Relaxed structures: R-3m KYS2(10-14) on Fd-3m Ge(110)

2 cells of KYS2(10-14) on 3 of Ge(110), with [1-210] along [1-10]; the film is strained by −0.6% and −1.7% in the plane and +0.7% along its normal. The learned potential PET-MAD placed the film on the substrate, for up to three pairs of terminations. DFT then relaxed up to 6 Å on each side of the interface, with the rest of the substrate held and the rest of the film rigid, and the same atoms of each slab alone.

The interface (66 Ge, 6 H, 14 K, 28 S and 14 Y atoms), relaxed in r2SCAN+rVV10:
128
Lattice="4.0008 0 0 0 16.974 0 0 0 56" pbc="T T F"
H 0.011 1.942 6.959
H 2.002 5.136 6.955
H 0.011 7.6 6.959
H 2.002 10.793 6.955
H 0.011 13.258 6.959
H 2.002 16.451 6.955
Ge 0.004 2.852 8.2
Ge 2.004 4.229 8.2
Ge 0.004 8.509 8.2
Ge 2.004 9.887 8.2
Ge 0.004 14.168 8.2
Ge 2.004 15.545 8.2
Ge 2.004 0.001 10.172
Ge 0.004 1.418 10.171
Ge 2.004 5.659 10.172
Ge 0.004 7.076 10.171
Ge 2.004 11.317 10.172
Ge 0.004 12.734 10.171
Ge 0.002 2.829 12.174
Ge 2.003 4.246 12.174
Ge 0.002 8.487 12.174
Ge 2.003 9.904 12.174
Ge 0.002 14.145 12.174
Ge 2.003 15.562 12.174
Ge 2 0 14.175
Ge 0 1.415 14.175
Ge 2 5.658 14.175
Ge 0 7.072 14.175
Ge 2 11.316 14.175
Ge 0 12.73 14.175
Ge 0 2.829 16.175
Ge 2 4.244 16.175
Ge 0 8.487 16.175
Ge 2 9.902 16.175
Ge 0 14.145 16.175
Ge 2 15.559 16.175
Ge 2 0 18.176
Ge 0 1.415 18.176
Ge 2 5.658 18.176
Ge 0 7.072 18.176
Ge 2 11.316 18.176
Ge 0 12.73 18.176
Ge 0 2.829 20.176
Ge 2 4.244 20.176
Ge 0 8.487 20.176
Ge 2 9.902 20.176
Ge 0 14.145 20.176
Ge 2 15.559 20.176
Ge 2 0 22.176
Ge 0 1.415 22.176
Ge 2 5.658 22.176
Ge 0 7.072 22.176
Ge 2 11.316 22.176
Ge 0 12.73 22.176
Ge 0.004 2.818 24.183
Ge 2 4.232 24.161
Ge 0 8.471 24.216
Ge 1.996 9.894 24.184
Ge 3.982 14.157 24.157
Ge 1.991 15.57 24.191
Ge 1.911 11.356 26.129
Ge 0.058 1.384 26.16
Ge 2.003 5.659 26.191
Ge 3.94 12.777 26.15
Ge 3.972 7.078 26.28
Ge 2.058 16.934 26.252
Ge 2.214 3.827 27.738
Ge 3.663 8.741 28.115
Ge 2.087 15.329 28.134
Ge 1.707 10.226 28.283
Ge 0.032 13.874 28.328
Ge 0.222 2.572 28.358
S 3.283 7.739 30.341
S 2.569 16.362 30.302
K 0.884 5.201 30.692
Y 0.649 1.135 31.007
Y 1.238 9.555 31.086
K 1.317 13.589 31.148
S 2.694 2.927 31.418
S 3.253 11.304 31.463
S 0.846 0.832 33.759
S 1.088 9.282 33.84
K 3.001 6.916 34.008
Y 2.874 2.733 34.082
Y 3.069 11.175 34.11
K 2.936 15.441 34.051
S 0.905 4.59 34.282
S 1.034 13.069 34.296
S 2.969 2.685 36.844
S 2.969 11.172 36.844
K 0.968 0.308 37.038
Y 0.968 4.552 37.037
K 0.968 8.796 37.038
Y 0.968 13.039 37.037
S 2.968 6.42 37.234
S 2.968 14.907 37.234
S 0.969 4.532 39.803
S 0.969 13.019 39.803
K 2.969 2.155 39.996
Y 2.969 6.399 39.996
K 2.969 10.642 39.996
Y 2.969 14.886 39.996
S 0.967 8.267 40.192
S 0.967 16.754 40.192
S 2.969 6.379 42.761
S 2.969 14.866 42.761
K 0.968 4.002 42.954
Y 0.968 8.246 42.954
K 0.968 12.489 42.954
Y 0.968 16.733 42.954
S 2.968 1.627 43.151
S 2.968 10.114 43.151
S 0.969 8.23 45.733
S 0.969 16.717 45.733
Y 2.968 1.582 45.923
K 2.971 5.887 45.924
Y 2.968 10.069 45.923
K 2.971 14.374 45.924
S 0.967 3.487 46.005
S 0.967 11.974 46.005
S 2.971 1.683 48.678
Y 0.967 3.593 48.652
S 2.971 10.17 48.678
Y 0.967 12.08 48.652
S 2.97 5.323 49.048
S 2.97 13.81 49.048
K 0.973 7.748 49.055
K 0.973 16.235 49.055

The strained slab of R-3m KYS2(10-14) alone (14 K, 28 S and 14 Y atoms), relaxed in r2SCAN+rVV10:
56
Lattice="4.0008 0 0 0 16.974 0 0 0 32" pbc="T T F"
K 0.94 5.072 6.94
S 2.94 7.507 6.947
K 0.941 13.559 6.949
S 2.939 15.994 6.947
Y 0.938 0.752 7.349
S 2.939 2.653 7.322
Y 0.939 9.239 7.35
S 2.939 11.139 7.323
S 0.938 0.848 9.989
S 0.939 9.335 9.989
Y 2.938 2.751 10.082
K 2.939 6.934 10.084
Y 2.939 11.237 10.082
K 2.939 15.422 10.082
S 0.938 4.587 10.264
S 0.938 13.074 10.264
S 2.94 2.701 12.852
S 2.94 11.188 12.852
K 0.939 0.324 13.045
Y 0.939 4.568 13.045
K 0.939 8.811 13.045
Y 0.939 13.055 13.045
S 2.938 6.436 13.241
S 2.938 14.923 13.241
S 0.939 4.548 15.81
S 0.939 13.035 15.81
K 2.939 2.171 16.004
Y 2.939 6.415 16.004
K 2.939 10.658 16.004
Y 2.939 14.902 16.004
S 0.938 8.283 16.2
S 0.938 16.77 16.2
S 2.94 6.395 18.769
S 2.94 14.882 18.769
K 0.939 4.018 18.962
Y 0.939 8.262 18.962
K 0.939 12.505 18.962
Y 0.939 16.749 18.962
S 2.938 1.643 19.158
S 2.938 10.13 19.158
S 0.939 8.246 21.741
S 0.939 16.733 21.741
Y 2.939 1.598 21.931
K 2.941 5.903 21.932
Y 2.939 10.085 21.931
K 2.941 14.39 21.932
S 0.938 3.503 22.013
S 0.938 11.99 22.013
S 2.941 1.699 24.686
Y 0.938 3.609 24.66
S 2.941 10.186 24.686
Y 0.938 12.096 24.66
S 2.94 5.339 25.056
K 0.943 7.764 25.063
S 2.94 13.826 25.056
K 0.943 16.251 25.063
